Relaxed structures from a DFT study of these cases:
- methoxo(methyl)bis(methylcyclopentadienyl)hafnium adsorbed on a full inhibitor layer of trimethoxy(propyl)silane (bound by Si(nPr)(OMe)3 → SiC5H13O2* + CH2O* + ½ H2; 2.0 per nm²) on bare W(110)
- the reaction [CH2O]* + Hf(MeCp)2Me(OMe) → Me* + [CH2O]Hf(MeCp)2(OMe)* (Hf(MeCp)2Me(OMe) = methoxo(methyl)bis(methylcyclopentadienyl)hafnium) at a full inhibitor layer of trimethoxy(propyl)silane (bound by Si(nPr)(OMe)3 → SiC5H13O2* + CH2O* + ½ H2; 2.0 per nm²) on bare W(110)
- the reaction Hf(MeCp)2Me(OMe) → C14H19HfO* + H* (by C-H scission; Hf(MeCp)2Me(OMe) = methoxo(methyl)bis(methylcyclopentadienyl)hafnium) at a full inhibitor layer of trimethoxy(propyl)silane (bound by Si(nPr)(OMe)3 → SiC5H13O2* + CH2O* + ½ H2; 2.0 per nm²) on bare W(110)
- the reaction Hf(MeCp)2Me(OMe) → Hf(MeCp)2(OMe)* + Me* (Hf(MeCp)2Me(OMe) = methoxo(methyl)bis(methylcyclopentadienyl)hafnium) at a full inhibitor layer of trimethoxy(propyl)silane (bound by Si(nPr)(OMe)3 → SiC5H13O2* + CH2O* + ½ H2; 2.0 per nm²) on bare W(110)
- methoxo(methyl)bis(methylcyclopentadienyl)hafnium adsorbed on a full inhibitor layer of trimethoxy(propyl)silane (bound by Si(nPr)(OMe)3 → SiC5H13O2* + CH2O* + ½ H2; 2.0 per nm²), less one molecule per cell, on bare W(110)
- the reaction Hf(MeCp)2Me(OMe) → Hf(MeCp)2(OMe)* + Me* (Hf(MeCp)2Me(OMe) = methoxo(methyl)bis(methylcyclopentadienyl)hafnium) at a full inhibitor layer of trimethoxy(propyl)silane (bound by Si(nPr)(OMe)3 → SiC5H13O2* + CH2O* + ½ H2; 2.0 per nm²), less one molecule per cell, on bare W(110)

They can include metastable forms and reference structures, such as a clean host or a free molecule. Learned potentials proposed many of the starting structures, and made any amorphous part.

A slab (C32H65HfO10Si3W84), relaxed in r2SCAN+rVV10 with the first 42 atoms held:
195
Lattice="12.9382 0 0 -5.9863 11.47 0 0 0 30" pbc="T T F"
W 3.862 0.273 6
W 11.586 0.819 6
W 6.373 1.365 6
W 1.159 1.912 6
W 8.883 2.458 6
W 3.669 3.004 6
W -1.545 3.55 6
W 6.179 4.096 6
W 0.965 4.643 6
W 8.69 5.189 6
W 3.476 5.735 6
W -1.738 6.281 6
W 5.986 6.827 6
W 0.772 7.374 6
W 8.497 7.92 6
W 3.283 8.466 6
W -1.931 9.012 6
W 5.793 9.558 6
W 0.579 10.104 6
W -4.635 10.651 6
W 3.09 11.197 6
W 0 0 8.235
W 7.724 0.546 8.235
W 2.51 1.092 8.235
W 10.235 1.639 8.235
W 5.021 2.185 8.235
W -0.193 2.731 8.235
W 7.531 3.277 8.235
W 2.317 3.823 8.235
W 10.042 4.37 8.235
W 4.828 4.916 8.235
W -0.386 5.462 8.235
W 7.338 6.008 8.235
W 2.124 6.554 8.235
W -3.09 7.101 8.235
W 4.635 7.647 8.235
W -0.579 8.193 8.235
W 7.145 8.739 8.235
W 1.931 9.285 8.235
W -3.283 9.832 8.235
W 4.441 10.378 8.235
W -0.772 10.924 8.235
W 5.994 6.821 10.437
W -4.608 10.645 10.426
W 3.86 0.271 10.488
W 11.596 0.813 10.451
W 6.377 1.377 10.467
W 1.156 1.921 10.487
W 8.872 2.467 10.466
W 3.668 2.99 10.482
W -1.546 3.52 10.494
W 6.165 4.103 10.488
W 0.955 4.653 10.459
W 8.693 5.183 10.484
W 3.475 5.73 10.491
W -1.733 6.272 10.462
W 0.787 7.377 10.479
W 8.508 7.922 10.485
W 3.264 8.467 10.487
W -1.924 8.997 10.474
W 5.777 9.559 10.458
W 0.573 10.11 10.465
W 3.087 11.199 10.483
W 7.725 0.537 12.616
W 4.79 4.959 12.637
W -0.381 5.435 12.598
W -0.608 8.161 12.635
W 7.167 8.744 12.602
W -0.745 10.925 12.604
W -5.947 11.405 12.56
W 2.474 1.039 12.705
W 10.2 1.621 12.71
W 5.007 2.181 12.7
W -0.2 2.727 12.701
W 7.492 3.288 12.656
W 2.305 3.812 12.692
W 10.078 4.378 12.657
W 7.286 6.031 12.7
W -3.105 7.075 12.669
W 4.587 7.674 12.651
W 1.955 9.329 12.675
W 4.486 10.414 12.691
W 2.097 6.522 12.759
W -3.269 9.811 12.764
C 11.658 0.323 14.339
O 11.637 1.768 14.327
C -1.518 9.611 14.329
O 8.604 6.614 14.377
C 7.45 7.405 14.461
H 12.742 0.027 14.561
H 7.681 8.507 14.628
H -1.008 8.664 14.695
O -2.874 9.585 14.705
Si 9.194 2.632 14.818
O 2.474 9.336 14.83
H -0.994 10.475 14.811
O 2.58 1.134 14.932
O 4.766 2.44 14.893
Si 3.053 2.826 14.852
O 7.583 3.208 14.894
O 9.986 4.162 14.893
Si 3.507 7.928 14.856
O 2.262 6.714 14.951
H 5.151 11.408 15.217
H 6.216 4.661 15.342
H 6.799 7.082 15.276
H -0.962 4.163 15.467
H 6.296 1.298 15.626
H 0.363 7.242 15.593
H -4.485 11.02 15.638
H -1.878 5.674 15.735
H 1.755 11.036 15.712
C 7.128 4.247 15.778
C -1.924 4.584 15.783
H 0.847 5.555 15.848
H 0.692 9.627 15.837
C 1.752 0.567 15.938
C 5.284 1.579 15.911
H 7.884 5.027 15.86
C 1.195 6.589 15.879
C 1.729 9.955 15.871
H 4.663 0.686 16.007
H 0.843 1.163 16.079
H 9.426 0.728 16.341
H 3.473 5.37 16.43
C 9.574 1.804 16.483
H -3.66 8.172 16.473
C 4.185 7.984 16.625
H 5.887 9.314 16.582
H 4.35 10.148 16.602
H 10.651 1.923 16.65
C 2.738 3.362 16.651
H 1.671 3.599 16.752
H 6.911 3.817 16.755
H -2.152 4.262 16.802
H 4.871 7.142 16.77
H 2.157 9.712 16.847
H 2.305 0.527 16.881
H 5.295 2.111 16.867
H 1.542 6.828 16.887
C 4.883 9.288 17.021
H -2.087 9.99 16.955
H 4.639 4.268 17.105
C 3.579 4.542 17.131
H 2.916 2.507 17.316
H 3.356 7.799 17.323
C -4.027 7.909 17.456
H 7.738 2.044 17.597
H 9.374 5.743 17.6
H 0.084 8.521 17.572
C 8.808 2.234 17.736
H -0.919 6.207 17.827
H 8.906 3.313 17.897
C -1.603 9.932 17.92
C 8.966 6.631 18.056
C -0.465 9.161 18.243
H -4.794 9.844 18.247
C 8.328 8.79 18.396
C 3.216 4.991 18.543
C 4.961 9.452 18.534
H 2.161 5.277 18.603
H 5.499 10.359 18.823
H 9.161 0.413 18.853
H 3.82 5.843 18.866
C -1.14 6.32 18.893
C 9.284 1.492 18.979
H 5.467 8.599 18.988
H 3.955 9.51 18.962
C -2.041 10.555 19.117
H 10.344 1.682 19.165
H -1.625 5.393 19.221
H -2.889 11.216 19.221
H 3.37 4.18 19.261
H -0.179 6.381 19.416
C 8.411 6.703 19.357
Hf -2.422 8.111 19.41
C 8.022 8.049 19.564
C -0.17 9.321 19.622
H 1.538 8.031 19.696
H 8.725 1.793 19.868
H 9.026 4.813 20.161
H 7.285 5.088 20.205
C -1.149 10.188 20.153
C 8.259 5.573 20.321
C 0.981 8.705 20.35
H 7.587 8.443 20.472
H 1.675 9.473 20.702
H 0.66 8.13 21.221
H -1.223 10.499 21.185
O -2.438 7.751 21.311
H 8.342 5.922 21.351
C -1.998 7.905 22.618
H -1.312 8.756 22.722
H -1.469 7.004 22.95
H -2.843 8.069 23.297

A slab (C32H65HfO10Si3W84), relaxed in r2SCAN+rVV10 with the first 42 atoms held:
195
Lattice="12.9382 0 0 -5.9863 11.47 0 0 0 30" pbc="T T F"
W 3.862 0.273 6
W 11.586 0.819 6
W 6.373 1.365 6
W 1.159 1.912 6
W 8.883 2.458 6
W 3.669 3.004 6
W -1.545 3.55 6
W 6.179 4.096 6
W 0.965 4.643 6
W 8.69 5.189 6
W 3.476 5.735 6
W -1.738 6.281 6
W 5.986 6.827 6
W 0.772 7.374 6
W 8.497 7.92 6
W 3.283 8.466 6
W -1.931 9.012 6
W 5.793 9.558 6
W 0.579 10.104 6
W -4.635 10.651 6
W 3.09 11.197 6
W 0 0 8.235
W 7.724 0.546 8.235
W 2.51 1.092 8.235
W 10.235 1.639 8.235
W 5.021 2.185 8.235
W -0.193 2.731 8.235
W 7.531 3.277 8.235
W 2.317 3.823 8.235
W 10.042 4.37 8.235
W 4.828 4.916 8.235
W -0.386 5.462 8.235
W 7.338 6.008 8.235
W 2.124 6.554 8.235
W -3.09 7.101 8.235
W 4.635 7.647 8.235
W -0.579 8.193 8.235
W 7.145 8.739 8.235
W 1.931 9.285 8.235
W -3.283 9.832 8.235
W 4.441 10.378 8.235
W -0.772 10.924 8.235
W 5.995 6.822 10.436
W -4.609 10.645 10.426
W 3.86 0.271 10.486
W 11.596 0.814 10.45
W 6.377 1.378 10.466
W 1.155 1.921 10.487
W 8.873 2.467 10.467
W 3.668 2.989 10.48
W -1.546 3.52 10.495
W 6.166 4.105 10.487
W 0.955 4.652 10.457
W 8.693 5.183 10.486
W 3.476 5.73 10.488
W -1.734 6.271 10.462
W 0.787 7.378 10.477
W 8.508 7.922 10.487
W 3.263 8.468 10.487
W -1.925 8.997 10.474
W 5.777 9.56 10.458
W 0.574 10.11 10.466
W 3.085 11.198 10.484
W 7.724 0.533 12.62
W 4.793 4.961 12.634
W -0.381 5.433 12.599
W 4.589 7.677 12.648
W -0.61 8.159 12.632
W 7.166 8.742 12.605
W -0.746 10.929 12.602
W -5.95 11.406 12.56
W 2.476 1.04 12.703
W 10.201 1.617 12.708
W 5.006 2.18 12.697
W -0.201 2.728 12.704
W 7.49 3.29 12.652
W 2.307 3.807 12.688
W 10.081 4.379 12.663
W 7.286 6.036 12.705
W 2.101 6.516 12.744
W -3.106 7.07 12.675
W 1.949 9.329 12.686
W 4.484 10.412 12.691
W -3.269 9.811 12.761
C 11.647 0.325 14.337
O 11.626 1.769 14.329
C -1.524 9.608 14.311
O 8.608 6.621 14.396
C 7.458 7.42 14.471
H 12.732 0.03 14.556
H 7.695 8.519 14.642
H -1.007 8.662 14.673
O -2.874 9.579 14.702
Si 9.161 2.612 14.812
Si 3.056 2.829 14.85
Si 3.486 7.907 14.847
H -0.988 10.465 14.794
O 2.586 1.135 14.931
O 4.77 2.442 14.898
O 7.558 3.207 14.89
O 9.968 4.133 14.898
O 2.28 6.658 14.92
O 2.406 9.281 14.859
H 5.143 11.408 15.217
H 6.223 4.69 15.34
H 6.791 7.096 15.274
H 0.358 7.146 15.51
H 6.306 1.321 15.645
H -1.663 5.547 15.554
H -4.524 11.045 15.6
H 1.426 10.85 15.728
H -1.115 3.87 15.796
C 7.121 4.248 15.776
C -1.978 4.542 15.835
H 0.882 5.482 15.822
C 1.198 6.528 15.831
C 1.744 0.575 15.926
C 5.282 1.576 15.912
H 7.899 5.008 15.862
C 1.622 9.794 15.935
H 4.679 0.668 15.977
H 0.673 9.266 16.014
H 0.85 1.191 16.08
H 9.281 0.7 16.336
H 3.501 5.359 16.432
H -2.334 7.51 16.368
C 9.507 1.764 16.472
H 5.834 9.353 16.545
H 4.269 10.132 16.545
H 10.593 1.811 16.621
C 4.179 7.966 16.606
C 2.738 3.36 16.651
H 1.672 3.605 16.743
H 4.895 7.149 16.747
H 6.891 3.818 16.751
H 10.53 4.552 16.842
H 1.513 6.819 16.835
H 2.292 0.496 16.87
H 5.263 2.094 16.876
H 2.166 9.694 16.877
H -4.265 9.308 17.001
C 4.831 9.299 16.983
H 4.639 4.248 17.139
C 3.582 4.534 17.141
H -1.963 10.046 17.109
C -1.685 7.836 17.17
H 2.901 2.502 17.315
H 8.227 6.697 17.299
H 3.36 7.758 17.309
C -1.504 9.186 17.577
H 7.724 2.077 17.652
C 8.801 2.253 17.741
H 8.922 3.336 17.858
C -4.575 8.83 17.918
H -0.857 5.951 18.017
C -0.919 7.029 18.032
C 8.141 7.442 18.079
C 3.194 4.998 18.54
C 4.901 9.491 18.491
H 2.143 5.3 18.573
C -0.582 9.217 18.652
H 5.394 10.426 18.765
H 9.2 0.472 18.908
H 3.796 5.85 18.867
C -0.243 7.879 18.947
H 3.893 9.501 18.92
H 0.873 10.767 18.915
C 9.321 1.555 18.991
H 5.453 8.674 18.958
H 10.387 1.753 19.131
C -4.759 9.445 19.175
H -0.786 11.266 19.247
H 3.324 4.193 19.269
C -0.08 10.439 19.344
C 7.771 7.195 19.426
Hf -2.735 8.056 19.428
H -4.637 10.497 19.395
H 7.804 5.049 19.534
H 10.158 5.173 19.634
H 6.213 5.782 19.744
H 0.398 7.557 19.756
H 8.797 1.889 19.889
C 7.278 5.898 19.972
C 7.817 8.434 20.104
C -2.537 5.994 20.319
H 0.079 10.252 20.407
H -1.508 5.832 20.656
O -2.316 9.085 21.013
H 7.393 5.845 21.054
H 9.752 5.883 21.193
H 7.604 8.581 21.153
C -2.695 9.955 22.028
H -3.76 10.217 21.966
H -2.115 10.885 21.98
H -2.516 9.498 23.008

A slab (C18H45O9Si3W84), relaxed in r2SCAN+rVV10 with the first 42 atoms held:
159
Lattice="12.9382 0 0 -5.9863 11.47 0 0 0 27.5" pbc="T T F"
W 3.862 0.273 6
W 11.586 0.819 6
W 6.373 1.365 6
W 1.159 1.912 6
W 8.883 2.458 6
W 3.669 3.004 6
W -1.545 3.55 6
W 6.179 4.096 6
W 0.965 4.643 6
W 8.69 5.189 6
W 3.476 5.735 6
W -1.738 6.281 6
W 5.986 6.827 6
W 0.772 7.374 6
W 8.497 7.92 6
W 3.283 8.466 6
W -1.931 9.012 6
W 5.793 9.558 6
W 0.579 10.104 6
W -4.635 10.651 6
W 3.09 11.197 6
W 0 0 8.235
W 7.724 0.546 8.235
W 2.51 1.092 8.235
W 10.235 1.639 8.235
W 5.021 2.185 8.235
W -0.193 2.731 8.235
W 7.531 3.277 8.235
W 2.317 3.823 8.235
W 10.042 4.37 8.235
W 4.828 4.916 8.235
W -0.386 5.462 8.235
W 7.338 6.008 8.235
W 2.124 6.554 8.235
W -3.09 7.101 8.235
W 4.635 7.647 8.235
W -0.579 8.193 8.235
W 7.145 8.739 8.235
W 1.931 9.285 8.235
W -3.283 9.832 8.235
W 4.441 10.378 8.235
W -0.772 10.924 8.235
W 11.596 0.814 10.45
W 5.993 6.821 10.435
W -4.608 10.645 10.425
W 3.861 0.27 10.487
W 6.376 1.377 10.467
W 1.155 1.92 10.487
W 8.871 2.468 10.467
W 3.668 2.989 10.481
W -1.546 3.52 10.494
W 6.165 4.104 10.488
W 0.955 4.653 10.459
W 8.693 5.184 10.485
W 3.475 5.73 10.491
W -1.733 6.272 10.462
W 0.788 7.377 10.48
W 8.508 7.922 10.486
W 3.263 8.468 10.488
W -1.923 8.997 10.473
W 5.777 9.56 10.459
W 0.573 10.109 10.468
W 3.086 11.199 10.483
W 7.723 0.536 12.618
W 4.79 4.96 12.637
W -0.38 5.434 12.599
W 4.585 7.675 12.647
W -0.606 8.159 12.634
W 7.167 8.74 12.604
W -0.746 10.922 12.606
W -5.948 11.404 12.56
W 2.474 1.035 12.702
W 10.199 1.622 12.704
W 5.006 2.18 12.697
W -0.2 2.728 12.702
W 7.49 3.29 12.655
W 2.305 3.811 12.689
W 10.082 4.378 12.66
W 7.28 6.035 12.702
W -3.102 7.071 12.668
W 1.952 9.332 12.683
W 4.484 10.413 12.689
W 2.095 6.519 12.76
W -3.267 9.809 12.764
C 11.656 0.323 14.336
O 11.632 1.766 14.322
C -1.519 9.601 14.332
O 8.612 6.59 14.37
C 7.478 7.409 14.471
H 12.737 0.027 14.567
H 7.741 8.497 14.647
H -1.011 8.648 14.686
O -2.878 9.562 14.692
Si 9.188 2.625 14.808
Si 3.045 2.818 14.845
Si 3.493 7.923 14.845
H -0.999 10.452 14.834
O 2.579 1.126 14.924
O 4.761 2.44 14.893
O 7.579 3.202 14.898
O 9.977 4.153 14.896
O 2.451 9.322 14.866
O 2.261 6.708 14.965
H 5.139 11.409 15.208
H 6.82 7.082 15.28
H 6.237 4.669 15.369
H 6.293 1.307 15.626
H -1.024 4.133 15.627
H 0.343 7.199 15.571
H -4.478 11.005 15.627
H -1.897 5.689 15.707
H 1.558 10.952 15.709
C 7.141 4.232 15.798
C -1.989 4.608 15.832
C 1.761 0.548 15.934
C 5.276 1.575 15.907
H 7.912 4.998 15.893
C 1.2 6.606 15.905
H 5.837 9.322 15.884
C 1.731 9.9 15.948
H 4.662 0.676 15.988
H 0.897 5.558 15.951
H 0.855 1.145 16.088
H 0.765 9.408 16.081
H 9.43 0.687 16.262
H 3.46 5.361 16.419
C 9.564 1.758 16.455
H 10.638 1.884 16.635
C 2.728 3.354 16.642
H 4.922 7.046 16.618
C 4.313 7.956 16.556
H 1.663 3.598 16.741
H 6.917 3.787 16.767
H 10.62 4.375 16.848
C 5.21 9.176 16.772
H 4.59 10.078 16.849
H 2.322 0.497 16.871
H 5.277 2.101 16.866
H 1.539 6.941 16.889
H 2.313 9.819 16.869
H 4.637 4.253 17.063
C 3.579 4.529 17.114
H 2.899 2.5 17.309
H 3.581 7.874 17.371
H 7.719 1.927 17.566
C 8.786 2.115 17.722
H 8.875 3.184 17.942
H 6.765 8.207 17.926
C 6.096 9.068 18.007
H 6.714 9.96 18.137
C 3.249 4.972 18.534
H 2.201 5.273 18.617
H 9.167 0.238 18.739
C 9.266 1.311 18.926
H 3.868 5.815 18.85
H 5.496 8.939 18.913
H 10.321 1.51 19.131
H 3.407 4.155 19.244
H 8.697 1.551 19.827

A slab (C32H65HfO10Si3W84), relaxed in r2SCAN+rVV10 with the first 42 atoms held:
195
Lattice="12.9382 0 0 -5.9863 11.47 0 0 0 30" pbc="T T F"
W 3.862 0.273 6
W 11.586 0.819 6
W 6.373 1.365 6
W 1.159 1.912 6
W 8.883 2.458 6
W 3.669 3.004 6
W -1.545 3.55 6
W 6.179 4.096 6
W 0.965 4.643 6
W 8.69 5.189 6
W 3.476 5.735 6
W -1.738 6.281 6
W 5.986 6.827 6
W 0.772 7.374 6
W 8.497 7.92 6
W 3.283 8.466 6
W -1.931 9.012 6
W 5.793 9.558 6
W 0.579 10.104 6
W -4.635 10.651 6
W 3.09 11.197 6
W 0 0 8.235
W 7.724 0.546 8.235
W 2.51 1.092 8.235
W 10.235 1.639 8.235
W 5.021 2.185 8.235
W -0.193 2.731 8.235
W 7.531 3.277 8.235
W 2.317 3.823 8.235
W 10.042 4.37 8.235
W 4.828 4.916 8.235
W -0.386 5.462 8.235
W 7.338 6.008 8.235
W 2.124 6.554 8.235
W -3.09 7.101 8.235
W 4.635 7.647 8.235
W -0.579 8.193 8.235
W 7.145 8.739 8.235
W 1.931 9.285 8.235
W -3.283 9.832 8.235
W 4.441 10.378 8.235
W -0.772 10.924 8.235
W 0.953 4.645 10.443
W -4.624 10.643 10.411
W 3.872 0.272 10.486
W 11.586 0.812 10.461
W 6.375 1.363 10.479
W 1.15 1.92 10.471
W 8.873 2.468 10.477
W 3.669 2.987 10.466
W -1.55 3.535 10.492
W 6.177 4.103 10.48
W 8.692 5.193 10.491
W 3.491 5.728 10.462
W -1.738 6.279 10.474
W 5.976 6.833 10.468
W 0.8 7.378 10.452
W 8.496 7.905 10.479
W 3.292 8.485 10.505
W -1.923 9.002 10.477
W 5.782 9.559 10.463
W 0.586 10.109 10.486
W 3.082 11.208 10.501
W 7.716 0.515 12.634
W 10.101 4.446 12.646
W 4.813 4.918 12.595
W -0.337 5.41 12.647
W 2.114 6.544 12.61
W -0.539 8.164 12.592
W 7.174 8.752 12.61
W -3.321 9.839 12.623
W 6.96 11.41 12.568
W 2.458 1.076 12.668
W 10.208 1.641 12.734
W 5.002 2.164 12.694
W -0.191 2.766 12.684
W 7.483 3.284 12.654
W 2.342 3.778 12.659
W 7.347 6.027 12.714
W -3.065 7.187 12.727
W 4.585 7.615 12.693
W 1.939 9.311 12.741
W -0.79 10.925 12.67
W 4.456 10.403 12.793
O 11.675 1.922 14.334
O -2.098 10.032 14.288
C 11.727 0.494 14.382
O 8.522 6.57 14.418
C -1.991 8.586 14.354
H -0.095 0.226 14.527
C 0.704 6.255 14.506
C 7.395 7.398 14.482
H -0.892 8.425 14.621
H 7.665 8.49 14.649
H 1.805 6.284 14.714
Si 9.175 2.69 14.809
Si 3.029 2.768 14.824
O 2.554 1.092 14.905
O 4.742 2.423 14.929
O 7.545 3.217 14.889
O 9.944 4.22 14.859
O 4.354 7.621 14.934
Si 3.858 9.264 14.927
H 0.395 5.334 15.023
H 0.307 7.121 15.039
O 2.126 9.119 15.08
H -2.532 8.198 15.225
H 11.281 0.145 15.309
H 6.232 4.734 15.262
H 6.703 7.084 15.265
H 4.043 5.666 15.448
H 1.749 11.129 15.466
H 4.757 0.468 15.649
H 6.319 1.321 15.602
H -1.948 5.804 15.61
H -4.23 10.813 15.588
H 0.383 10.024 15.673
C 5.257 1.425 15.818
C 7.047 4.224 15.78
C 1.457 10.135 15.831
C -2.199 4.782 15.896
C 4.09 6.645 15.933
C 1.964 0.349 15.956
H -1.278 4.202 16.025
H 7.832 4.945 16.013
H 6.48 9.91 16.039
H 2.061 4.472 16.223
H 1.031 0.815 16.293
H 9.438 0.821 16.296
H 3.132 6.848 16.423
C 9.523 1.892 16.494
C 2.472 3.497 16.504
H 10.582 2.054 16.731
H 6.671 3.747 16.685
H 4.887 6.653 16.683
C 4.419 9.716 16.692
H 2.655 0.285 16.802
H 1.596 2.91 16.811
H 10.171 4.797 16.827
H 5.12 1.747 16.853
C 5.93 9.562 16.92
H 1.696 10.038 16.893
H 9.081 7.116 16.973
H 0.69 7.771 16.984
H 6.184 8.501 17.014
H -1.671 9.241 17.038
H 4.128 10.735 16.952
H 4.459 3.814 17.333
H 3.865 9.075 17.394
H 7.598 2.027 17.458
C 8.647 2.208 17.709
C 3.433 3.679 17.694
H -1.003 10.654 17.848
H 8.712 3.272 17.966
C 0.583 7.928 18.048
C -1.386 9.641 18.012
C 9.036 7.018 18.065
C 6.421 10.317 18.149
H 6.203 11.386 18.058
H 3.186 4.612 18.216
H 3.6 1.577 18.262
H 8.391 6.158 18.296
H 7.501 10.209 18.288
H 10.903 3.653 18.517
H 0.641 3.9 18.48
H 8.56 7.918 18.472
O -2.63 6.85 18.602
H -2.289 9.723 18.621
H 8.88 0.299 18.708
C 3.388 2.547 18.716
C -0.357 8.791 18.681
C 9.008 1.362 18.927
H 2.228 6.676 18.886
C 1.424 7.379 19.054
H 5.925 9.96 19.056
H 10.048 1.513 19.224
H 2.398 2.476 19.173
C -1.427 4.036 19.322
C -0.013 4.198 19.285
Hf -0.898 6.481 19.352
H 4.116 2.702 19.515
H 8.373 1.605 19.783
H 8.923 4.466 20.127
C -0.132 8.704 20.084
C 0.986 7.855 20.302
C 0.378 4.737 20.537
C -1.915 4.512 20.55
H 1.388 4.968 20.837
H -0.671 9.252 20.844
C 9.595 4.543 20.983
C -0.798 4.994 21.298
H 1.394 7.586 21.265
H 9.359 5.467 21.516
H 9.375 3.708 21.653
H -0.836 5.378 22.306

A slab (C32H65HfO10Si3W84), relaxed in r2SCAN+rVV10 with the first 42 atoms held:
195
Lattice="12.9382 0 0 -5.9863 11.47 0 0 0 30" pbc="T T F"
W 3.862 0.273 6
W 11.586 0.819 6
W 6.373 1.365 6
W 1.159 1.912 6
W 8.883 2.458 6
W 3.669 3.004 6
W -1.545 3.55 6
W 6.179 4.096 6
W 0.965 4.643 6
W 8.69 5.189 6
W 3.476 5.735 6
W -1.738 6.281 6
W 5.986 6.827 6
W 0.772 7.374 6
W 8.497 7.92 6
W 3.283 8.466 6
W -1.931 9.012 6
W 5.793 9.558 6
W 0.579 10.104 6
W -4.635 10.651 6
W 3.09 11.197 6
W 0 0 8.235
W 7.724 0.546 8.235
W 2.51 1.092 8.235
W 10.235 1.639 8.235
W 5.021 2.185 8.235
W -0.193 2.731 8.235
W 7.531 3.277 8.235
W 2.317 3.823 8.235
W 10.042 4.37 8.235
W 4.828 4.916 8.235
W -0.386 5.462 8.235
W 7.338 6.008 8.235
W 2.124 6.554 8.235
W -3.09 7.101 8.235
W 4.635 7.647 8.235
W -0.579 8.193 8.235
W 7.145 8.739 8.235
W 1.931 9.285 8.235
W -3.283 9.832 8.235
W 4.441 10.378 8.235
W -0.772 10.924 8.235
W 0.803 7.375 10.443
W -4.625 10.645 10.414
W 3.868 0.273 10.486
W 11.588 0.811 10.462
W 6.371 1.361 10.48
W 1.157 1.927 10.49
W 8.867 2.467 10.473
W 3.66 2.985 10.484
W -1.551 3.53 10.491
W 6.17 4.102 10.481
W 0.96 4.636 10.457
W 8.69 5.189 10.488
W 3.477 5.719 10.476
W -1.747 6.275 10.458
W 5.977 6.832 10.464
W 8.494 7.904 10.481
W 3.298 8.494 10.493
W -1.929 9.005 10.462
W 5.786 9.562 10.464
W 0.584 10.111 10.481
W 3.081 11.208 10.502
W 7.712 0.505 12.633
W 7.477 3.28 12.644
W 4.821 4.912 12.594
W -0.368 5.396 12.618
W 2.124 6.564 12.582
W -0.54 8.154 12.557
W 7.185 8.748 12.613
W -3.307 9.827 12.623
W 6.962 11.402 12.579
W 2.448 1.078 12.68
W 10.184 1.633 12.73
W 5.008 2.149 12.694
W -0.23 2.723 12.683
W 10.094 4.423 12.65
W 7.352 6.027 12.719
W -3.049 7.172 12.708
W 4.604 7.609 12.679
W 1.941 9.288 12.742
W -0.789 10.921 12.664
W 2.314 3.794 12.804
W 4.456 10.396 12.803
O 11.663 1.88 14.329
C -1.935 8.541 14.316
O -2.028 9.985 14.276
C 11.736 0.453 14.404
C 1.234 5.523 14.352
O 8.541 6.555 14.411
C 7.42 7.39 14.481
H -0.814 8.314 14.539
H -0.091 0.203 14.577
H 7.697 8.482 14.644
H 0.163 5.524 14.69
Si 9.156 2.675 14.814
H 1.645 4.586 14.794
O 4.828 2.238 14.898
Si 3.133 2.649 14.909
O 7.524 3.187 14.877
O 9.902 4.217 14.873
H 1.697 6.38 14.878
O 4.446 7.62 14.917
Si 3.858 9.234 14.921
O 2.519 1.039 14.959
O 2.142 8.952 15.037
H -2.44 8.156 15.205
H 11.262 0.114 15.322
H 6.166 4.655 15.269
H 4.056 5.662 15.341
H 6.734 7.082 15.271
H -4.107 10.642 15.476
H 4.915 0.265 15.56
H 6.426 1.209 15.641
H 0.33 9.715 15.633
H -2.042 5.807 15.676
C 5.346 1.244 15.783
H -1.204 4.239 15.819
C 6.992 4.16 15.782
C -2.169 4.742 15.871
C 4.156 6.613 15.872
C 1.374 9.734 15.948
H 1.706 10.78 15.939
C 2.113 0.119 15.965
H 7.756 4.899 16.036
H 6.438 9.892 16.073
H 9.315 0.825 16.353
H 0.363 2.627 16.354
H 3.218 6.833 16.392
H 1.222 0.489 16.479
C 9.514 1.89 16.498
H 2.787 4.454 16.564
H 4.966 6.546 16.606
H 10.599 1.963 16.651
C 3.013 3.39 16.684
H 6.626 3.656 16.678
H -0.802 8.003 16.722
C 4.367 9.687 16.702
H -3.07 11.423 16.69
H 5.113 1.522 16.817
H 9.061 7.088 16.837
H 10.333 4.604 16.864
C 5.877 9.543 16.947
H 6.132 8.483 17.043
H 1.47 9.323 16.956
H 4.054 10.7 16.967
H 4.038 3.361 17.077
H -3.615 8.807 17.123
C 0.586 3.053 17.339
H 0.369 4.124 17.288
H 3.82 9.029 17.392
C -3.639 7.827 17.609
H 7.72 2.094 17.682
C 2.039 2.836 17.73
C -1.031 7.691 17.73
C 8.784 2.342 17.767
H 2.224 1.775 17.906
H 8.829 3.429 17.886
H 0.751 11.284 18.042
H -0.104 2.611 18.063
H 6.161 11.37 18.076
C 6.352 10.297 18.182
C -2.34 7.51 18.276
H 8.487 7.84 18.337
H 7.423 10.16 18.351
H 0.983 7.198 18.563
H 2.225 3.331 18.691
C -0.088 7.229 18.693
H 9.314 0.588 18.932
H 4.11 1.154 18.907
C 9.352 1.677 19.017
C 0.54 10.951 19.048
H 5.823 9.961 19.079
H 10.397 1.963 19.164
H 5.476 2.185 19.324
H 1.942 9.231 19.335
C -2.183 7.007 19.582
Hf -1.165 9.288 19.586
C 4.852 1.361 19.683
C 1.197 9.895 19.746
H 1.85 0.2 19.803
H 8.793 1.956 19.914
C -0.797 6.855 19.861
C 5.687 0.16 19.981
O -2.924 10.017 19.953
H -2.991 6.827 20.278
C -3.803 10.926 20.537
H 4.319 1.704 20.569
H -0.372 6.457 20.77
H -4.692 10.41 20.917
C 0.696 9.862 21.073
C -0.21 10.949 21.209
H -3.334 11.46 21.372
H 1.004 9.189 21.857
H -0.776 11.191 22.098
